Relaxed surfaces of Pd2GaSn3 (R-3m)

Miller indices refer to the conventional cell with roughly a = 4.5 Å, c = 44.1 Å. A slab's termination, or an adsorbate's site, needn't be the most stable one. Unless it was free, the lattice is the bulk crystal's, which may come from another functional.

A (10-14) slab (6 Ga, 12 Pd and 18 Sn atoms), relaxed in RPBE:
36
Lattice="4.5761 0 0 0 15.9313 0 0 0 23.67" pbc="T T F"
Sn 0 5.38 7.091
Sn 2.288 1.319 7.213
Sn 0 13.371 7.194
Ga 2.288 9.345 7.44
Pd 0 2.652 8.091
Pd 2.288 6.716 8.129
Pd 0 10.672 8.189
Pd 2.288 14.695 8.188
Ga 0 0.03 8.928
Sn 2.288 4.027 8.936
Sn 0 8.05 9.023
Sn 2.288 11.998 9.019
Sn 0 2.55 10.853
Sn 2.288 6.703 10.905
Ga 0 10.637 10.871
Sn 2.288 14.718 10.895
Pd 2.288 3.934 11.769
Pd 2.288 11.967 11.792
Pd 0 0.021 11.878
Pd 0 8.054 11.901
Ga 2.288 1.351 12.799
Sn 0 5.285 12.765
Sn 2.288 9.438 12.817
Sn 0 13.202 12.775
Sn 2.288 3.938 14.646
Sn 0 7.961 14.734
Ga 2.288 11.958 14.742
Sn 0 15.921 14.651
Pd 2.288 1.316 15.481
Pd 0 5.272 15.541
Pd 0 13.224 15.482
Pd 2.288 9.336 15.579
Ga 0 2.643 16.23
Sn 0 10.669 16.457
Sn 2.288 14.548 16.476
Sn 2.288 6.608 16.579

A (10-14) slab with C added as an adsorbate (1 C, 12 Ga, 24 Pd and 36 Sn atoms), relaxed in RPBE with the first 40 atoms held:
73
Lattice="9.1521 0 0 0 15.9313 0 0 0 23.67" pbc="T T F"
Sn 0 5.38 5.841
Sn 4.576 5.38 5.841
Sn 0 13.371 5.944
Sn 4.576 13.371 5.944
Sn 2.288 1.319 5.963
Sn 6.864 1.319 5.963
Ga 2.288 9.345 6.19
Ga 6.864 9.345 6.19
Pd 0 2.652 6.841
Pd 4.576 2.652 6.841
Pd 2.288 6.716 6.879
Pd 6.864 6.716 6.879
Pd 0 10.672 6.939
Pd 4.576 10.672 6.939
Pd 2.288 14.695 6.938
Pd 6.864 14.695 6.938
Ga 0 0.03 7.678
Ga 4.576 0.03 7.678
Sn 2.288 4.027 7.686
Sn 6.864 4.027 7.686
Sn 0 8.05 7.773
Sn 4.576 8.05 7.773
Sn 2.288 11.998 7.769
Sn 6.864 11.998 7.769
Sn 0 2.55 9.603
Sn 4.576 2.55 9.603
Ga 0 10.637 9.621
Ga 4.576 10.637 9.621
Sn 2.288 14.718 9.645
Sn 6.864 14.718 9.645
Sn 2.288 6.703 9.655
Sn 6.864 6.703 9.655
Pd 2.288 3.934 10.519
Pd 6.864 3.934 10.519
Pd 2.288 11.967 10.542
Pd 6.864 11.967 10.542
Pd 0 0.021 10.628
Pd 4.576 0.021 10.628
Pd 0 8.054 10.651
Pd 4.576 8.054 10.651
Ga 2.292 1.338 11.525
Ga 6.858 1.339 11.533
Sn 4.573 5.287 11.504
Sn 9.141 5.281 11.516
Sn 2.27 9.406 11.516
Sn 6.846 9.421 11.533
Sn 4.614 13.24 11.457
Sn 9.127 13.209 11.493
Ga 2.411 12.039 13.266
Sn 2.24 3.888 13.381
Sn 6.803 3.881 13.391
Ga 6.789 11.852 13.444
Sn 9.144 15.755 13.429
Sn 4.569 15.874 13.41
Sn 4.396 7.933 13.508
Sn 9.019 7.933 13.492
Pd 2.248 1.245 14.202
Pd 6.878 1.23 14.204
Pd 0.013 12.99 14.241
Pd 4.568 13.188 14.186
Pd 4.493 5.221 14.281
Pd 9.086 5.198 14.287
Pd 6.699 9.225 14.297
Pd 2.091 9.379 14.327
C 1.032 11.137 14.484
Ga 9.121 2.554 14.912
Ga 4.544 2.571 14.958
Sn 4.499 10.656 15.245
Sn 6.903 14.413 15.232
Sn 6.779 6.52 15.324
Sn 2.193 6.6 15.326
Sn 2.299 14.485 15.257
Sn 8.574 10.597 15.849

A (10-14) slab with C added as an adsorbate (1 C, 12 Ga, 24 Pd and 36 Sn atoms), relaxed in RPBE with the first 40 atoms held:
73
Lattice="9.1521 0 0 0 15.9313 0 0 0 23.67" pbc="T T F"
Sn 0 5.38 5.841
Sn 4.576 5.38 5.841
Sn 0 13.371 5.944
Sn 4.576 13.371 5.944
Sn 2.288 1.319 5.963
Sn 6.864 1.319 5.963
Ga 2.288 9.345 6.19
Ga 6.864 9.345 6.19
Pd 0 2.652 6.841
Pd 4.576 2.652 6.841
Pd 2.288 6.716 6.879
Pd 6.864 6.716 6.879
Pd 0 10.672 6.939
Pd 4.576 10.672 6.939
Pd 2.288 14.695 6.938
Pd 6.864 14.695 6.938
Ga 0 0.03 7.678
Ga 4.576 0.03 7.678
Sn 2.288 4.027 7.686
Sn 6.864 4.027 7.686
Sn 0 8.05 7.773
Sn 4.576 8.05 7.773
Sn 2.288 11.998 7.769
Sn 6.864 11.998 7.769
Sn 0 2.55 9.603
Sn 4.576 2.55 9.603
Ga 0 10.637 9.621
Ga 4.576 10.637 9.621
Sn 2.288 14.718 9.645
Sn 6.864 14.718 9.645
Sn 2.288 6.703 9.655
Sn 6.864 6.703 9.655
Pd 2.288 3.934 10.519
Pd 6.864 3.934 10.519
Pd 2.288 11.967 10.542
Pd 6.864 11.967 10.542
Pd 0 0.021 10.628
Pd 4.576 0.021 10.628
Pd 0 8.054 10.651
Pd 4.576 8.054 10.651
Ga 2.258 1.343 11.535
Sn 0.007 5.309 11.531
Sn 4.562 5.301 11.504
Sn 2.297 9.414 11.532
Sn 6.882 9.396 11.505
Sn 4.582 13.248 11.491
Sn 9.146 13.238 11.506
Ga 6.822 1.389 11.571
Ga 6.708 11.767 13.298
Ga 2.578 11.877 13.341
Sn 4.552 0.035 13.374
Sn 8.975 0.045 13.414
Sn 2.282 3.914 13.422
Sn 6.849 4.047 13.383
Sn 0.05 8.013 13.484
Sn 4.648 8.004 13.488
Pd 2.185 1.216 14.194
Pd 4.79 13.277 14.248
Pd 8.427 13.377 14.164
Pd 6.765 1.5 14.311
Pd 0.028 5.301 14.315
Pd 4.559 5.334 14.307
Pd 2.352 9.323 14.309
Pd 6.951 9.364 14.322
C 1.157 12.705 14.561
Ga 4.493 2.671 14.989
Ga 9.11 2.678 14.97
Sn 2.283 6.631 15.349
Sn 6.903 6.637 15.344
Sn 4.617 10.684 15.267
Sn 0.198 10.811 15.381
Sn 2.393 14.429 15.372
Sn 6.609 14.947 15.521

A (10-14) slab (12 Ga, 24 Pd and 36 Sn atoms), relaxed in RPBE with the first 40 atoms held:
72
Lattice="9.1521 0 0 0 15.9313 0 0 0 23.67" pbc="T T F"
Sn 0 5.38 5.841
Sn 4.576 5.38 5.841
Sn 0 13.371 5.944
Sn 4.576 13.371 5.944
Sn 2.288 1.319 5.963
Sn 6.864 1.319 5.963
Ga 2.288 9.345 6.19
Ga 6.864 9.345 6.19
Pd 0 2.652 6.841
Pd 4.576 2.652 6.841
Pd 2.288 6.716 6.879
Pd 6.864 6.716 6.879
Pd 0 10.672 6.939
Pd 4.576 10.672 6.939
Pd 2.288 14.695 6.938
Pd 6.864 14.695 6.938
Ga 0 0.03 7.678
Ga 4.576 0.03 7.678
Sn 2.288 4.027 7.686
Sn 6.864 4.027 7.686
Sn 0 8.05 7.773
Sn 4.576 8.05 7.773
Sn 2.288 11.998 7.769
Sn 6.864 11.998 7.769
Sn 0 2.55 9.603
Sn 4.576 2.55 9.603
Ga 0 10.637 9.621
Ga 4.576 10.637 9.621
Sn 2.288 14.718 9.645
Sn 6.864 14.718 9.645
Sn 2.288 6.703 9.655
Sn 6.864 6.703 9.655
Pd 2.288 3.934 10.519
Pd 6.864 3.934 10.519
Pd 2.288 11.967 10.542
Pd 6.864 11.967 10.542
Pd 0 0.021 10.628
Pd 4.576 0.021 10.628
Pd 0 8.054 10.651
Pd 4.576 8.054 10.651
Ga 2.289 1.36 11.547
Ga 6.869 1.359 11.548
Sn 0.001 5.289 11.504
Sn 4.577 5.289 11.504
Sn 0.002 13.2 11.521
Sn 4.577 13.2 11.524
Sn 2.289 9.439 11.558
Sn 6.865 9.437 11.554
Sn 2.283 3.943 13.401
Sn 6.859 3.945 13.4
Sn 4.568 15.922 13.397
Sn 9.151 15.919 13.399
Sn 4.573 7.967 13.473
Sn 9.15 7.965 13.473
Ga 2.277 11.974 13.505
Ga 6.863 11.965 13.495
Pd 2.284 1.317 14.242
Pd 6.859 1.316 14.233
Pd 4.575 13.231 14.239
Pd 9.141 13.228 14.235
Pd 4.573 5.277 14.294
Pd 9.15 5.277 14.294
Pd 2.288 9.342 14.327
Pd 6.866 9.343 14.324
Ga 4.573 2.627 14.969
Ga 9.147 2.627 14.97
Sn 0.003 10.665 15.225
Sn 4.581 10.666 15.218
Sn 2.293 14.546 15.246
Sn 6.864 14.548 15.239
Sn 2.291 6.613 15.327
Sn 6.866 6.613 15.326

A (10-14) slab with CH3 added as an adsorbate (1 C, 12 Ga, 3 H, 24 Pd and 36 Sn atoms), relaxed in RPBE with the first 40 atoms held:
76
Lattice="9.1521 0 0 0 15.9313 0 0 0 23.67" pbc="T T F"
Sn 0 5.38 5.841
Sn 4.576 5.38 5.841
Sn 0 13.371 5.944
Sn 4.576 13.371 5.944
Sn 2.288 1.319 5.963
Sn 6.864 1.319 5.963
Ga 2.288 9.345 6.19
Ga 6.864 9.345 6.19
Pd 0 2.652 6.841
Pd 4.576 2.652 6.841
Pd 2.288 6.716 6.879
Pd 6.864 6.716 6.879
Pd 0 10.672 6.939
Pd 4.576 10.672 6.939
Pd 2.288 14.695 6.938
Pd 6.864 14.695 6.938
Ga 0 0.03 7.678
Ga 4.576 0.03 7.678
Sn 2.288 4.027 7.686
Sn 6.864 4.027 7.686
Sn 0 8.05 7.773
Sn 4.576 8.05 7.773
Sn 2.288 11.998 7.769
Sn 6.864 11.998 7.769
Sn 0 2.55 9.603
Sn 4.576 2.55 9.603
Ga 0 10.637 9.621
Ga 4.576 10.637 9.621
Sn 2.288 14.718 9.645
Sn 6.864 14.718 9.645
Sn 2.288 6.703 9.655
Sn 6.864 6.703 9.655
Pd 2.288 3.934 10.519
Pd 6.864 3.934 10.519
Pd 2.288 11.967 10.542
Pd 6.864 11.967 10.542
Pd 0 0.021 10.628
Pd 4.576 0.021 10.628
Pd 0 8.054 10.651
Pd 4.576 8.054 10.651
Ga 2.293 1.358 11.491
Ga 6.859 1.358 11.491
Sn 0 5.299 11.456
Sn 4.576 5.285 11.513
Sn 0 13.199 11.516
Sn 4.576 13.197 11.517
Sn 2.293 9.436 11.552
Sn 6.859 9.436 11.552
Sn 0 0.03 13.409
Sn 2.236 3.933 13.413
Sn 6.917 3.933 13.413
Sn 4.576 15.894 13.39
Sn 0 7.995 13.468
Sn 4.576 7.96 13.475
Ga 2.287 11.967 13.492
Ga 6.865 11.967 13.492
Pd 2.309 1.304 14.157
Pd 6.843 1.304 14.157
Pd 0 5.33 14.23
Pd 0 13.233 14.224
Pd 4.576 13.217 14.235
Pd 4.576 5.255 14.292
Pd 2.293 9.35 14.321
Pd 6.859 9.35 14.321
Ga 4.576 2.632 14.896
Ga 0 2.603 15.036
Sn 0 10.668 15.225
Sn 4.576 10.664 15.231
Sn 2.287 14.544 15.224
Sn 6.865 14.544 15.224
Sn 2.289 6.621 15.309
Sn 6.863 6.621 15.309
C 0 2.619 17.063
H 0 1.586 17.434
H 0.898 3.14 17.42
H 8.254 3.14 17.42

A (10-14) slab with CH3 added as an adsorbate (1 C, 12 Ga, 3 H, 24 Pd and 36 Sn atoms), relaxed in RPBE with the first 40 atoms held:
76
Lattice="9.1521 0 0 0 15.9313 0 0 0 23.67" pbc="T T F"
Sn 0 5.38 5.841
Sn 4.576 5.38 5.841
Sn 0 13.371 5.944
Sn 4.576 13.371 5.944
Sn 2.288 1.319 5.963
Sn 6.864 1.319 5.963
Ga 2.288 9.345 6.19
Ga 6.864 9.345 6.19
Pd 0 2.652 6.841
Pd 4.576 2.652 6.841
Pd 2.288 6.716 6.879
Pd 6.864 6.716 6.879
Pd 0 10.672 6.939
Pd 4.576 10.672 6.939
Pd 2.288 14.695 6.938
Pd 6.864 14.695 6.938
Ga 0 0.03 7.678
Ga 4.576 0.03 7.678
Sn 2.288 4.027 7.686
Sn 6.864 4.027 7.686
Sn 0 8.05 7.773
Sn 4.576 8.05 7.773
Sn 2.288 11.998 7.769
Sn 6.864 11.998 7.769
Sn 0 2.55 9.603
Sn 4.576 2.55 9.603
Ga 0 10.637 9.621
Ga 4.576 10.637 9.621
Sn 2.288 14.718 9.645
Sn 6.864 14.718 9.645
Sn 2.288 6.703 9.655
Sn 6.864 6.703 9.655
Pd 2.288 3.934 10.519
Pd 6.864 3.934 10.519
Pd 2.288 11.967 10.542
Pd 6.864 11.967 10.542
Pd 0 0.021 10.628
Pd 4.576 0.021 10.628
Pd 0 8.054 10.651
Pd 4.576 8.054 10.651
Ga 2.288 1.369 11.502
Ga 6.864 1.38 11.537
Sn 4.577 5.29 11.503
Sn 9.151 5.29 11.503
Sn 2.288 9.422 11.546
Sn 4.582 13.201 11.493
Sn 9.146 13.201 11.493
Sn 6.864 9.436 11.55
Sn 6.864 3.943 13.401
Sn 2.288 3.956 13.397
Sn 4.601 15.927 13.406
Sn 9.128 15.927 13.406
Sn 4.581 7.96 13.474
Sn 9.149 7.96 13.474
Ga 2.289 11.926 13.507
Ga 6.865 11.96 13.489
Pd 2.288 1.324 14.178
Pd 4.599 13.214 14.204
Pd 9.132 13.215 14.205
Pd 6.864 1.325 14.261
Pd 4.578 5.275 14.296
Pd 9.151 5.275 14.296
Pd 2.289 9.312 14.325
Pd 6.865 9.341 14.317
Ga 0.009 2.635 14.972
Ga 4.567 2.635 14.972
Sn 2.289 14.537 15.124
Sn 0.004 10.664 15.219
Sn 4.573 10.664 15.219
Sn 2.288 6.604 15.336
Sn 6.864 6.613 15.334
Sn 6.865 14.541 15.252
C 2.298 14.689 17.341
H 1.406 15.239 17.662
H 3.204 15.221 17.655
H 2.29 13.676 17.76
